Relaxed surfaces of Ca2Ir6Li6As7 (P-6)

Miller indices refer to the conventional cell with roughly a = 9.9 Å, c = 3.9 Å. A slab's termination, or an adsorbate's site, needn't be the most stable one. Unless it was free, the lattice is the bulk crystal's, which may come from another functional.

A (0001) slab (21 As, 6 Ca, 18 Ir and 18 Li atoms), relaxed in r2SCAN+rVV10 with the first 21 atoms held:
63
Lattice="9.9044 0 0 -4.9522 8.5775 0 0 0 24.7328" pbc="T T F"
As 2.307 0.357 11.395
Li 4.802 0.944 11.395
As 8.442 1.819 11.395
Li 0.928 2.481 11.395
Li 6.686 3.686 11.395
Li 3.369 3.947 11.395
Ca 0 5.718 11.395
As 4.108 6.401 11.395
Li -3.268 6.533 11.395
Li 2.34 8.141 11.395
Ca 0 0 13.338
Ir 6.894 1.451 13.338
Ir 2.762 1.881 13.338
As 4.952 2.859 13.338
Ir -0.849 3.303 13.338
As 1.5 3.969 13.338
Ir 5.201 5.245 13.338
As -2.265 5.294 13.338
Ir 2.516 6.191 13.338
Ir -1.667 7.661 13.338
As 0.765 7.893 13.338
As 2.408 0.418 7.517
As 8.339 1.877 7.517
Li 0.87 2.312 7.526
As 4.11 6.283 7.517
Li -3.386 6.668 7.526
Li 2.515 8.175 7.526
Ca 0 5.718 7.662
Li 4.764 0.996 7.8
Li 6.66 3.628 7.8
Li 3.432 3.954 7.8
Ca 0 0 9.393
Ir -0.866 3.338 9.37
As 1.473 3.943 9.418
As -2.274 5.33 9.418
Ir 2.495 6.158 9.37
Ir -1.628 7.659 9.37
As 0.801 7.882 9.418
Ir 6.894 1.455 9.471
Ir 2.765 1.88 9.471
Ir 5.198 5.243 9.471
As 4.952 2.859 9.56
As 2.322 0.392 15.311
Li 4.843 0.988 15.31
As 8.404 1.815 15.311
Li 0.92 2.551 15.303
Li 6.627 3.7 15.31
Li 3.387 3.889 15.31
As 4.131 6.371 15.311
Li -3.203 6.506 15.303
Li 2.283 8.098 15.303
Ca 0 5.718 15.396
Ir 6.771 1.405 17.078
Ir 2.783 2.011 17.078
Ir -0.913 3.41 17.051
Ir 5.302 5.161 17.078
Ir 2.455 6.081 17.051
Ir -1.542 7.663 17.051
Ca 0 0 17.415
As 4.952 2.859 17.625
As 1.406 3.943 17.556
As -2.241 5.388 17.556
As 0.834 7.824 17.556

A (12-31) slab (35 As, 10 Ca, 30 Ir and 30 Li atoms), relaxed in r2SCAN+rVV10 with the first 33 atoms held:
105
Lattice="10.6392 0 0 -1.7728 12.4632 0 0 0 26.463" pbc="T T F"
As 0.767 5.575 11.232
Ir 2.047 7.746 11.245
As 4.275 3.571 11.345
Ir 5.408 5.811 11.369
As 10.563 0.038 11.485
As 8.16 3.262 12.488
Li 4.411 8.021 12.64
As 8.866 8.528 12.599
As 2.147 12.115 12.646
As 5.653 10.206 12.661
Li 8.017 5.938 12.781
Li 0.551 9.95 12.807
Ca 6.738 0.656 13.013
Ir 0.035 7.044 13.132
Li 3.696 2.083 13.243
Li -0.304 4.327 13.157
Ir 1.65 0.265 13.294
Ir 9.79 1.627 13.283
Ir 5.896 3.747 13.268
Ca 2.837 5.248 13.428
Li 8.102 11.008 13.452
As 2.185 8.199 13.721
Ir 3.466 10.37 13.734
As 5.694 6.195 13.834
Ir 6.827 8.435 13.858
As 1.342 2.662 13.975
As 9.579 5.886 14.978
As 5.339 2.276 15.135
Li 5.829 10.645 15.129
As -0.354 11.152 15.088
As 8.845 0.367 15.15
Li 3.742 0.111 15.297
Li -1.203 8.562 15.27
As 3.483 10.283 7.447
Li 1.622 2.825 7.464
As 6.026 3.134 7.605
As 2.806 4.969 7.713
As -0.804 6.773 7.742
Li 5.151 0.643 7.833
Li 8.311 4.677 7.854
Ca 2.093 7.75 7.933
Li 5.728 11.65 7.887
Li -0.811 9.382 7.996
Li 5.378 6.08 8.199
Ir 7.818 1.895 8.423
Ca 0.036 0.02 8.542
Ir 1.428 10.996 8.478
Ir 7.761 7.569 8.573
Ir 5.179 8.984 8.563
As 9.983 2.899 8.725
Ir 3.986 3.164 8.815
Ir 0.58 5.104 8.752
As 7.396 9.956 8.845
As 2.876 0.908 8.866
As 6.697 0.546 9.992
As 7.439 5.852 10.123
As 4.201 7.494 10.119
As 0.693 9.422 10.1
Li 2.992 5.354 10.154
Li 6.564 3.314 10.33
Li -0.886 7.312 10.37
Ca 3.535 10.442 10.512
Ir 9.259 4.382 10.632
Li 8.92 1.675 10.737
Ir 6.604 11.437 10.748
Ir 4.482 1.14 10.792
Ir 9.104 10.093 10.76
Li 0.497 11.896 10.793
Ca 1.421 2.607 10.922
Li 6.701 8.449 10.951
Ca 8.197 3.325 15.451
Li 1.167 6.92 15.607
Li 5.277 4.7 15.699
Ir 1.486 9.712 15.675
Li 0.621 1.191 15.843
Ir 3.019 2.793 15.833
Ir 0.562 4.185 15.849
Ca 4.282 7.896 15.936
Ir 7.493 6.509 16.077
As 3.686 10.854 16.174
As 7.047 8.968 16.274
Ir 6.791 0.723 16.356
Ir 8.314 11.234 16.44
As 2.872 5.19 16.469
As 0.513 8.445 17.56
As 2.735 1.276 17.708
Li 0.188 11.016 17.733
Li 8.851 0.525 17.766
As 10.192 2.864 17.775
As 6.943 4.881 17.819
Ir 8.827 8.811 17.833
Ir 2.775 12.295 17.838
Li 5.039 2.793 17.854
Ir 4.791 5.814 17.913
Ir 2.246 6.929 18.001
Ca 9.804 5.843 18.125
Ir 7.792 2.725 18.178
Ir 0.557 0.715 18.313
Li 1.946 3.715 18.383
Li 2.539 9.687 18.503
Ca 5.66 10.455 18.471
Li 6.799 7.385 18.674
As 6.479 0.801 18.877
As 8.573 10.957 18.946
As 4.135 7.686 19.239

A (10-10) slab (14 As, 4 Ca, 12 Ir and 12 Li atoms), relaxed in r2SCAN+rVV10 with the first 18 atoms held:
42
Lattice="3.8851 0 0 0 9.9044 0 0 0 30.8984" pbc="T T F"
Li 1.943 7.565 11.915
As 0 9.139 12.164
Ir 0 1.667 12.395
Li 1.943 3.268 13.523
As 1.943 5.796 13.655
Ir 0 7.388 13.865
Ca 1.943 0 14.338
As 0 2.265 14.762
Ir 0 4.704 14.811
Li 1.943 6.535 16.109
As 0 8.404 16.087
Li 1.943 3.219 16.37
Ir 0 0.849 16.753
As 0 4.952 17.197
Li 1.943 8.976 17.575
As 1.943 1.463 18.237
Ir 0 7.143 18.175
Ir 0 3.01 18.605
As 0 3.519 7.369
Li 1.943 1.605 7.594
Li 1.943 8.512 7.894
As 0 0.113 8.614
Ir 0 5.418 8.823
Li 1.943 3.886 8.925
Ir 0 2.371 9.52
As 1.943 6.574 9.534
Ir 0 7.985 9.978
Li 1.943 0.159 10.462
As 1.943 2.606 11.148
Ca 0 4.888 11.595
Li 1.943 5.078 19.11
As 1.943 7.554 19.683
Ca 0 9.872 20.04
Li 1.943 2.58 20.495
As 0 4.21 20.754
Ir 0 6.629 21.023
Ir 0 2.307 22.234
Li 1.943 7.955 22.186
As 1.943 0.948 22.794
Ir 0 9.443 22.841
Ca 1.943 4.737 23.054
As 0 7.072 23.459

A (21-31) slab (35 As, 10 Ca, 30 Ir and 30 Li atoms), relaxed in r2SCAN+rVV10 with the first 36 atoms held:
105
Lattice="10.6392 0 0 1.7728 12.4632 0 0 0 27.0949" pbc="T T F"
Li 10.839 11.822 11.441
Ca 2.482 7.216 11.533
As 0.652 0.448 11.561
As 2.479 4.205 11.674
Ir 6.65 0.598 11.79
Li 4.041 2.014 11.841
Li 8.566 10.166 11.891
As 6.383 11.807 11.948
As 6.364 3.079 12.043
Ir 4.743 5.008 12.117
Ir 10.07 7.536 12.488
Li 10.943 4.929 12.703
Ir 1.384 2.423 12.928
Li 5.524 7.52 12.946
As 3.882 9.42 13.039
Li 4.06 12.091 13.357
As 7.878 8.281 13.486
Ca 7.802 5.248 13.608
Ir 6.152 10.099 13.617
As 9.596 11.958 13.621
Ir 10.011 0.576 13.728
Li 7.647 1.983 13.93
Ca 11.703 9.84 14.023
As 9.873 3.072 14.05
As 1.061 6.829 14.163
Ir 5.231 3.221 14.279
Li 2.622 4.638 14.331
Li 5.375 0.327 14.38
As 3.191 1.968 14.437
As 4.945 5.703 14.532
Ir 3.325 7.632 14.606
Ir 8.651 10.16 14.978
Li 9.524 7.553 15.192
Ir 10.604 5.047 15.417
Li 4.106 10.144 15.435
As 2.463 12.044 15.529
Li 5.059 11.898 7.445
Li 8.136 2.108 7.63
As 6.767 4.206 7.959
Ir 2.118 1.849 8.117
Li 6.445 6.915 8.107
As 10.96 3.302 8.152
Ir 5.888 9.531 8.364
As 1.945 6.621 8.618
Li 1.443 9.179 8.636
Ca 0.022 0.021 8.724
Ca 3.888 4.389 8.877
As 4.238 1.337 8.981
Ir 8.931 4.239 8.955
Ir 3.932 7.828 8.996
As 3.721 10.277 9.058
As 7.974 8.967 9.154
Li 10.065 7.408 9.357
As 7.756 0.37 9.532
Ir 9.798 10.445 9.528
Li 7.272 11.568 9.469
Ir 6.283 2.438 9.569
Ir 0.817 4.941 9.946
Ir 4.623 12.336 10.33
Li 1.648 2.349 10.353
Li 6.91 4.894 10.435
As 5.35 6.719 10.522
Li 5.475 9.512 10.9
As 9.298 5.635 10.976
Ir 7.59 7.49 11.08
As 11.088 9.239 11.066
Ca 9.198 2.542 11.172
Ir 2.564 10.436 11.236
Li 0.841 2.248 15.833
As 6.496 10.944 16
Ir 2.969 0.223 16.08
As 6.439 2.114 16.096
Ca 6.351 7.952 16.056
Ir 8.623 3.202 16.338
Li 6.177 4.541 16.37
Ca 8.5 0.011 16.551
As 8.466 5.675 16.564
As 10.224 9.441 16.664
Li 3.995 2.946 16.837
Li 1.187 7.292 16.798
As 1.798 4.665 16.921
Ir 3.928 5.806 16.88
As 3.54 8.325 17.044
Ir 1.879 10.246 17.013
Ir 5.456 0.423 17.549
Li 8.088 10.222 17.76
Li 0.917 0.262 17.911
Ir 9.131 7.634 17.971
Ir 6.73 6.175 18.234
As 9.885 2.309 18.278
Ir 1.598 2.776 18.29
Li 10.18 4.885 18.305
As 3.271 1.086 18.39
Ca 4.978 10.564 18.629
As 4.9 4.802 18.869
Ca 7.021 2.769 19.005
Ir 2.17 8.467 19.056
As 7.151 8.267 19.23
As 8.772 12.266 19.245
Ir 9.315 0.221 19.292
Li 4.532 7.302 19.347
Li 2.348 5.293 19.428
As 10.965 7.162 19.436
Li 10.325 9.843 19.398
As 2.074 10.867 19.429

A (11-21) slab (28 As, 8 Ca, 24 Ir and 24 Li atoms), relaxed in r2SCAN+rVV10 with the first 32 atoms held:
84
Lattice="10.6392 0 0 -3.1915 10.1492 0 0 0 27.1415" pbc="T T F"
Ir 4.477 0.518 11.441
Li 8.917 1.108 11.476
Li 6.598 2.761 11.507
Li 2.992 4.815 11.881
As 7.371 9.441 11.86
Ca 1.419 1.933 11.965
As 7.448 5.316 11.965
Ir 9.256 3.747 12.118
As 4.234 6.928 12.437
Li -0.868 6.644 12.516
As 4.275 2.752 12.591
As 0.728 8.783 12.891
As 0.767 4.723 12.972
Ir 5.408 4.918 13.164
Li 6.683 7.511 13.401
Ir 2.047 6.824 13.518
Ca 3.547 9.666 13.493
As 8.16 2.172 13.623
Ir -1.541 9.218 13.67
Ir 9.79 0.392 13.993
Li 3.696 0.844 14.066
Ir 5.896 2.451 14.498
Li -0.304 3.041 14.533
Li 8.017 4.694 14.563
As 1.342 1.226 14.917
Li 4.411 6.749 14.938
Ca 2.837 3.867 15.022
As -1.773 7.25 15.022
Ir 0.035 5.68 15.175
As 5.653 8.861 15.494
As 5.694 4.685 15.647
Li 0.551 8.577 15.573
Li -2.101 7.216 7.599
As 2.132 8.16 7.581
Li 4.309 9.742 7.997
Ir 6.354 5.676 8.389
As 6.102 8.07 8.374
Li 5.148 0.931 8.532
Ir 3.929 6.964 8.49
Ir 0.101 8.734 8.64
Li 1.616 2.97 8.673
As 6 3.426 8.806
Ca 0.101 0.138 9.03
Ir 7.781 1.929 9.33
As 2.79 5.023 9.296
As 2.877 0.813 9.526
Li 8.413 4.664 9.55
As -0.677 6.769 9.719
As -0.657 2.79 9.914
Ir 3.95 3.027 10.068
Ir 7.595 7.111 10.329
Ir 0.635 4.865 10.438
As 6.717 0.171 10.495
Li 5.194 5.535 10.519
Ca 2.08 7.682 10.527
Ir 5.155 8.502 10.737
Li -0.958 9.001 11.039
As 5.334 0.568 15.903
As 2.236 6.715 16.008
Ir 6.816 6.819 16.219
Li -2.568 9.473 16.439
Ca 8.166 1.491 16.492
Ir 3.062 0.981 16.742
As -1.028 4.123 16.703
Ir 3.581 8.92 16.759
Li 5.117 2.769 17.125
Ir 0.546 2.33 17.159
Li -1.245 6.64 17.54
Li 1.152 5.055 17.641
Ir 7.374 4.36 17.666
As 2.738 3.094 18.007
Ir 1.394 7.705 18.029
Li 5.772 8.507 17.995
Ca 4.288 5.708 18.15
As -0.39 9.178 18.137
Li 5.096 0.305 18.588
As 10.166 0.622 18.698
As 7.127 6.534 18.68
Ir -2.519 8.687 18.927
Ir 7.787 0.36 19.028
As 6.753 2.495 19.065
As 3.399 8.362 19.187
Li 1.933 1.119 19.335
Ca 9.459 3.311 19.528

A (21-31) slab (35 As, 10 Ca, 30 Ir and 30 Li atoms), relaxed in r2SCAN+rVV10 with the first 40 atoms held:
105
Lattice="10.6392 0 0 1.7728 12.4632 0 0 0 27.2514" pbc="T T F"
As 9.873 3.072 11.347
Ca 11.703 9.84 11.319
As 1.061 6.829 11.459
Ir 5.231 3.221 11.575
Li 2.622 4.638 11.627
Li 5.375 0.327 11.676
As 3.191 1.968 11.734
As 4.945 5.703 11.828
Ir 3.325 7.632 11.903
Ir 8.651 10.16 12.274
Li 9.524 7.553 12.488
Ir 10.604 5.047 12.713
Li 4.106 10.144 12.732
As 2.463 12.044 12.825
Li 0.868 2.252 13.143
As 6.459 10.905 13.271
Ir 2.96 0.26 13.402
As 6.405 2.119 13.406
Ca 6.383 7.872 13.393
Ir 8.592 3.2 13.514
Li 6.228 4.607 13.715
Ca 8.511 0 13.808
As 8.454 5.696 13.836
As 10.281 9.453 13.949
Ir 3.812 5.845 14.064
Li 1.203 7.262 14.116
Li 3.956 2.951 14.165
As 1.773 4.592 14.223
As 3.526 8.327 14.317
Ir 1.906 10.256 14.392
Ir 5.459 0.321 14.763
Li 8.106 10.177 14.978
Li 0.914 0.305 15.221
Ir 9.185 7.671 15.202
As 9.911 2.205 15.314
Li 10.089 4.876 15.632
As 3.268 1.066 15.76
Ir 1.541 2.884 15.892
As 4.986 4.743 15.895
Ca 4.964 10.496 15.882
Li 2.158 2.071 7.376
Li 6.777 4.861 7.518
As 5.278 6.824 7.757
Li 5.098 9.526 7.98
As 9.296 5.802 8.128
Ir 4.488 12.145 8.157
As 11.157 9.28 8.434
Ca 9.168 2.698 8.54
Li 10.657 11.865 8.452
As 0.553 0.585 8.742
Ca 2.522 7.127 8.732
Ir 7.413 7.13 8.748
As 2.636 4.104 8.884
Ir 2.463 10.561 8.862
As 6.568 11.652 8.981
Li 8.615 9.979 9.086
Ir 6.614 0.664 9.34
Li 4.071 1.859 9.272
As 6.346 3.052 9.318
Ir 4.802 5.046 9.42
Ir 10.105 7.503 9.675
Li 11.002 4.939 9.91
Ir 1.376 2.476 10.191
Li 5.447 7.528 10.262
As 3.905 9.395 10.341
Li 4.03 12.161 10.675
As 7.904 8.273 10.818
Ir 10.008 0.515 10.941
Ca 7.83 5.227 10.898
Ir 6.165 10.105 10.86
As 9.637 11.855 10.854
Li 7.68 1.971 11.29
Ir 7.221 5.786 16.044
Ca 7.062 2.655 16.226
Li 4.745 7.186 16.168
As 7.063 8.263 16.337
As 8.825 12.065 16.429
Ir 2.414 8.471 16.596
Li 10.414 9.89 16.573
Li 2.559 5.518 16.658
As 10.983 7.272 16.729
As 2.06 11.021 16.789
Ir 9.205 0.639 17.004
Ir 4.094 2.911 17.248
Li 4.902 0.321 17.525
Li 10.28 2.89 17.743
Ir 7.747 10.262 17.722
As 8.502 4.833 17.996
Ir 10.867 5.381 18.107
Li 8.71 7.43 18.14
Ir 5.445 8.716 18.085
As 1.975 3.516 18.322
Ca 1.861 0.62 18.425
As 3.446 7.567 18.6
Ir 8.029 2.604 18.845
Ca 5.585 5.386 18.785
Ir 11.441 11.042 18.828
As 5.687 2.369 18.941
As 5.791 10.864 19.058
As 9.576 9.743 19.189
Li 3.194 9.988 19.169
Li 8.973 12.39 19.208
Ir 2.569 5.576 19.303
Li 11.552 7.775 19.33
As 9.686 0.889 19.458

A (20-21) slab (28 As, 8 Ca, 24 Ir and 24 Li atoms), relaxed in r2SCAN+rVV10 with the first 30 atoms held:
84
Lattice="9.9044 0 0 4.9522 11.5737 0 0 0 26.7392" pbc="T T F"
Ir 7.468 0.839 11.532
Ir 12.666 6.611 11.546
Li 13.273 9.446 11.599
Li 7.292 3.589 11.662
Ir 6.894 6.292 11.835
Li 6.686 9.253 11.774
As 2.687 0.175 12.134
Ir 0.249 0.139 12.167
Li 10.832 8.359 12.583
Li 1.684 2.398 12.741
As 9.06 2.3 12.83
Ca 9.904 5.217 12.809
As 8.442 7.869 13.027
As 11.405 10.766 13.024
Ca 4.952 1.794 13.289
As 5.717 4.709 13.269
Ir 3.285 4.538 13.424
Ir 9.055 10.273 13.471
Li 4.802 7.221 13.615
As 4.952 9.944 13.769
As 12.211 6.786 14.009
Ir 7.468 3.448 14.411
Ir 12.666 9.219 14.425
Li 8.321 0.481 14.478
Li 7.292 6.197 14.542
Li 1.734 0.288 14.653
Ir 6.894 8.9 14.714
Ir 10.153 2.747 15.046
As 2.687 2.783 15.013
Li 10.832 10.968 15.462
As 10.738 10.659 7.523
Li 4.947 2.08 7.622
As 5.037 4.83 7.864
Ir 8.481 11.028 7.969
As 2.537 1.597 8.357
Li 7.369 1.053 8.537
Li 3.602 7.304 8.471
Ir 3.147 3.905 8.813
Li 6.679 6.672 8.882
Ir 12.409 9.864 8.966
As 7.664 9.063 9.052
Ir 6.747 3.779 9.175
Li 10.937 5.664 9.183
Ir 5.258 9.18 9.502
Ca 9.936 2.633 9.871
As 14.055 11.342 9.905
Li 6.664 11.382 9.866
As 11.363 8.012 10.02
As 8.414 5.255 10.118
As 5.722 1.988 10.31
Ca 9.902 10.68 10.409
Ir 9.007 7.655 10.552
Ir 3.307 1.994 10.732
Li 4.783 4.638 10.81
As 4.962 7.312 10.867
As 2.246 4.254 11.077
Li 11.636 5.039 15.634
As 9.034 4.892 15.702
Ca 9.884 7.824 15.734
As 8.46 10.518 15.861
As 6.472 1.941 16.004
Ca 4.923 4.533 16.048
As 5.74 7.388 16.196
Ir 3.348 7.267 16.443
Li 4.752 9.91 16.444
Ir 4.204 1.614 16.585
As 9.817 1.025 16.817
As 12.168 9.417 16.916
Ir 7.616 0.201 17.1
Ir 1.974 0.063 17.339
Ir 7.424 6.135 17.41
Li 8.403 3.197 17.509
Li 7.269 8.93 17.498
Li 1.598 2.902 17.621
Ir 10.17 5.529 17.704
As 2.636 5.418 18.038
Ir 4.075 3.566 18.534
Ca 9.797 10.411 18.479
Li 11.505 7.597 18.558
Li 6.171 1.795 18.656
As 6.327 4.344 18.696
As 8.984 7.372 18.809
As 3.315 1.295 18.932
Ca 4.992 6.815 18.997

A (10-11) slab (21 As, 6 Ca, 18 Ir and 18 Li atoms), relaxed in r2SCAN+rVV10 with the first 21 atoms held:
63
Lattice="9.9044 0 0 4.9522 9.4163 0 0 0 25.0472" pbc="T T F"
Ca 9.904 1.603 11.049
Li 3.369 6 11.19
As 5.717 0.979 11.332
Li 6.686 5.762 11.298
Ir 3.285 0.768 11.427
Li 10.832 4.664 11.795
Ir 12.421 8.845 12.034
As 8.442 4.061 12.068
Li 4.802 3.265 12.429
Ir 5.201 7.984 12.424
As 7.639 8.028 12.404
As 2.307 2.73 12.671
Li 7.292 2.007 12.999
As 11.405 6.821 12.951
Ir 9.055 6.215 13.225
As 4.952 5.81 13.408
As 9.06 0.422 13.716
Li 1.684 0.543 13.662
Ir 2.762 4.92 13.812
Ir 6.894 4.528 13.989
Ca 9.904 9.216 13.998
As 10.671 8.381 7.563
Ca 4.92 9.031 7.615
Li 3.53 5.128 7.752
Li 6.801 4.192 7.949
Ir 8.399 8.602 8.142
Li 10.815 3.018 8.176
As 8.441 2.428 8.541
As 7.702 6.406 8.679
Ir 12.381 7.287 8.733
Li 4.783 1.589 8.96
As 2.325 1.067 9.147
Ir 5.313 6.417 9.072
As 11.352 5.178 9.257
Li 7.244 0.389 9.418
Ir 9.043 4.59 9.664
As 4.943 4.176 9.805
Ir 2.734 3.304 10.146
Li 6.68 8.329 10.179
As 14.032 8.257 10.221
Ir 6.869 2.887 10.411
Ca 9.905 7.596 10.429
Ca 9.905 3.211 14.622
Li 13.315 7.606 14.728
Li 6.647 7.384 14.792
As 5.728 2.647 14.964
Ir 3.303 2.423 15.103
Li 10.834 6.301 15.309
As 8.46 5.694 15.533
Ir 7.408 1.08 15.679
Ir 0.281 0.196 15.927
Li 4.919 5.088 15.93
As 2.669 0.319 16.162
As 2.413 4.413 16.187
Ir 9.085 7.905 16.602
As 11.423 8.454 16.645
Li 7.398 3.799 16.759
Ir 12.758 6.563 17.051
Ir 6.963 6.478 17.191
As 4.939 7.591 17.214
As 8.998 1.796 17.29
Li 1.534 2.274 17.337
Ca 5.002 1.34 17.505

A (10-11) slab (21 As, 6 Ca, 18 Ir and 18 Li atoms), relaxed in r2SCAN+rVV10 with the first 26 atoms held:
63
Lattice="9.9044 0 0 4.9522 9.4163 0 0 0 25.5295" pbc="T T F"
Ca 9.904 3.206 10.8
Li 13.273 7.603 10.942
Li 6.686 7.365 11.049
As 5.717 2.582 11.083
Ir 3.285 2.371 11.179
Li 10.832 6.267 11.546
Ir 7.468 1.032 11.785
As 8.442 5.664 11.819
Ir 0.249 0.17 12.175
As 2.687 0.215 12.155
Li 4.802 4.867 12.18
As 2.307 4.333 12.423
As 11.405 8.424 12.702
Li 7.292 3.61 12.75
Ir 9.055 7.818 12.977
As 4.952 7.413 13.16
Li 1.684 2.145 13.413
As 9.06 2.025 13.468
Ir 12.666 6.523 13.563
Ca 4.952 1.403 13.75
Ir 6.894 6.131 13.741
Ca 9.904 4.809 14.339
Li 13.273 9.206 14.481
As 5.717 4.185 14.622
Li 6.686 8.968 14.588
Ir 3.285 3.974 14.718
As 5.754 0.499 7.37
Li 6.711 5.84 7.586
Li 10.82 4.52 7.782
Ir 3.519 0.774 7.931
As 8.389 4.151 8.354
As 7.683 8.019 8.451
Ir 12.39 8.789 8.549
Li 4.837 3.213 8.675
Ir 5.275 7.984 8.849
As 2.403 2.679 8.915
As 11.349 6.716 8.951
Li 7.302 1.993 9.084
As 4.897 5.786 9.513
Ir 9.021 6.238 9.458
As 9.087 0.434 9.936
Li 1.697 0.525 9.897
Ir 2.711 4.916 9.947
Ir 6.822 4.521 10.177
Ca 9.934 9.179 10.189
Li 10.845 7.929 15.012
As 8.493 7.241 15.256
Ir 7.419 2.692 15.481
Li 4.829 6.615 15.649
Ir 10.134 1.781 15.728
As 2.65 1.874 15.877
As 12.233 5.952 15.945
Ir 4.149 0.049 16.37
As 6.441 0.652 16.432
Li 7.261 5.363 16.357
Ir 12.697 8.139 16.81
As 9.073 3.681 17.046
Li 11.507 3.777 16.952
Ir 7.041 7.989 16.972
As 4.981 9.071 16.975
Ca 4.942 2.989 17.178
Ca 9.893 6.73 17.74
Li 8.399 1.422 17.863

A (11-21) slab (28 As, 8 Ca, 24 Ir and 24 Li atoms), relaxed in r2SCAN+rVV10 with the first 32 atoms held:
84
Lattice="10.6392 0 0 -3.1915 10.1492 0 0 0 27.2715" pbc="T T F"
Ir 5.896 2.451 11.571
Li -0.304 3.041 11.606
Li 8.017 4.694 11.637
As 1.342 1.226 11.99
Li 4.411 6.749 12.011
Ca 2.837 3.867 12.095
As -1.773 7.25 12.095
Ir 0.035 5.68 12.248
Li 0.551 8.577 12.646
As 5.653 8.861 12.567
As 5.694 4.685 12.721
As 5.339 0.567 13.021
As 2.185 6.656 13.102
Ir 6.827 6.851 13.294
Li -2.537 9.445 13.531
Ca 8.157 1.45 13.623
Ir 3.466 8.757 13.648
Ir 3.069 1.002 13.8
As -1.061 4.105 13.753
Ir 0.57 2.325 14.123
Li 5.115 2.777 14.196
Ir 7.314 4.384 14.628
Li 1.115 4.974 14.663
Li -1.203 6.627 14.693
As 2.761 3.159 15.047
Li 5.829 8.682 15.068
Ca 4.256 5.8 15.152
As -0.354 9.183 15.152
Ir 1.454 7.614 15.305
As 10.263 0.645 15.624
Li 5.161 0.361 15.703
As 7.113 6.618 15.777
As 6.665 0.176 7.519
Ca 2.227 7.766 7.541
Li -1.07 9.006 7.912
Ir 7.392 7.368 8.036
Ir 5.111 8.719 8.248
Li 8.896 1.313 8.281
Li 6.535 2.694 8.607
Ir 4.561 0.48 8.675
As 7.38 5.169 8.739
As 7.343 9.591 8.911
Li 3.054 4.72 8.983
Ca 1.432 1.932 9.129
Ir 9.202 3.81 9.431
As 4.233 6.802 9.366
Li -1.081 6.603 9.604
As 4.285 2.671 9.678
As 0.629 8.672 9.828
As 0.714 4.723 10.019
Ir 5.43 4.896 10.2
Ir 2.025 6.763 10.477
Li 6.708 7.525 10.5
Ca 3.505 9.596 10.541
As 8.102 2.108 10.65
Ir -1.549 9.234 10.72
Ir 9.779 0.415 11.066
Li 3.686 0.768 11.165
As 6.764 2.508 16.041
As 3.645 8.618 16.148
Ir -2.414 8.775 16.311
Li 2.052 1.244 16.554
Ca -1.053 3.455 16.594
Ir 8.192 0.704 16.86
Ir 4.519 2.917 16.888
As 0.416 6.053 16.908
Ir 1.972 4.23 17.178
Li 6.579 4.706 17.298
Ir -1.853 6.325 17.721
Li 0.156 8.582 17.688
Li 10.367 0.307 18.103
As 4.149 5.048 18.062
Li 2.466 6.979 18.111
Ir 2.783 9.669 18.12
As 4.186 0.993 18.292
Ca 5.696 7.666 18.261
Li 6.505 2.242 18.744
As 0.911 2.641 18.73
As -2.104 8.51 18.765
Ir 2.041 0.555 19.063
Ir 9.206 2.32 19.112
As 8.483 4.53 19.201
As 7.985 0.16 19.284
Li 3.278 3.17 19.491

A (11-20) slab (21 As, 6 Ca, 18 Ir and 18 Li atoms), relaxed in r2SCAN+rVV10 with the first 27 atoms held:
63
Lattice="3.8851 0 0 0 17.155 0 0 0 30.1252" pbc="T T F"
Li 1.943 16.211 12.312
Ca 1.943 2.859 12.462
Ca 0 8.577 12.462
As 0 14.296 12.462
Ir 0 11.91 12.711
As 0 0.685 13.227
Li 1.943 6.097 13.39
As 0 4.609 13.963
Li 1.943 10.622 14.147
Li 1.943 13.469 14.196
Ir 0 15.704 14.404
Li 1.943 0.437 14.802
As 1.943 8.22 14.769
Ir 0 2.387 14.978
As 0 11.861 15.149
Ir 0 6.696 15.224
Ir 0 9.494 15.747
Li 1.943 4.631 15.831
As 1.943 15.336 15.952
As 1.943 2.176 16.57
Ir 0 13.852 16.565
Li 1.943 7.633 17.264
Ca 0 0 17.414
As 0 5.718 17.414
Ca 1.943 11.437 17.414
Ir 0 3.332 17.663
As 0 9.262 18.179
Ca 1.943 11.345 7.742
As 0 9.202 8.19
Li 1.943 14.669 8.413
As 0 13.158 8.965
Li 1.943 2.012 9.168
Li 1.943 4.881 9.427
Ir 0 7.355 9.726
Li 1.943 9.05 9.785
As 1.943 16.774 9.813
Ir 0 10.9 10.045
As 0 3.243 10.164
Ir 0 15.269 10.275
Ir 0 0.874 10.826
Li 1.943 13.207 10.801
As 1.943 6.762 11.057
Ir 0 5.254 11.608
As 1.943 10.793 11.612
Li 1.943 14.661 18.352
As 0 13.177 18.92
Li 1.943 2.054 19.057
Li 1.943 4.957 19.181
Ir 0 7.153 19.319
As 1.943 16.743 19.703
Li 1.943 8.959 19.801
Ir 0 10.934 19.905
As 0 3.222 20.126
Ir 0 15.229 20.291
Ir 0 0.857 20.375
Li 1.943 13.08 20.781
Ir 0 5.298 21.228
As 1.943 6.716 21.191
As 1.943 10.605 21.734
Li 1.943 16.077 22.188
Ca 0 8.497 22.352
Ir 0 11.837 22.428
As 0 14.142 22.39
